Relaxed crystal structures

LiGe2N3 (Cc), relaxed in r2SCAN:
{"group": "Cc", "cell": {"a": 9.526, "b": 5.477, "c": 5.901, "beta": 121.54}, "sites": [["Li", "4a", 0, 0.0795, 0], ["Ge", "4a", 0.3253, 0.0706, 0.0024], ["Ge", "4a", 0.6636, 0.092, 0.0126], ["N", "4a", 0.14, 0.1016, 0.3907], ["N", "4a", 0.4561, 0.0527, 0.3765], ["N", "4a", 0.7743, 0.1003, 0.3904]]}

Mg4AsPN6 (Cm), relaxed in r2SCAN:
{"group": "Cm", "cell": {"a": 5.699, "b": 9.826, "c": 4.875, "beta": 89.82}, "sites": [["Mg", "4b", 0.165, 0.1623, 0], ["Mg", "4b", 0.8364, 0.1672, 0.4977], ["P", "2a", 0.3318, 0, 0.5081], ["As", "2a", 0.6599, 0, 0.0077], ["N", "2a", 0.3684, 0, 0.8548], ["N", "2a", 0.6114, 0, 0.3828], ["N", "4b", 0.1964, 0.1393, 0.4279], ["N", "4b", 0.8108, 0.1505, 0.9294]]}
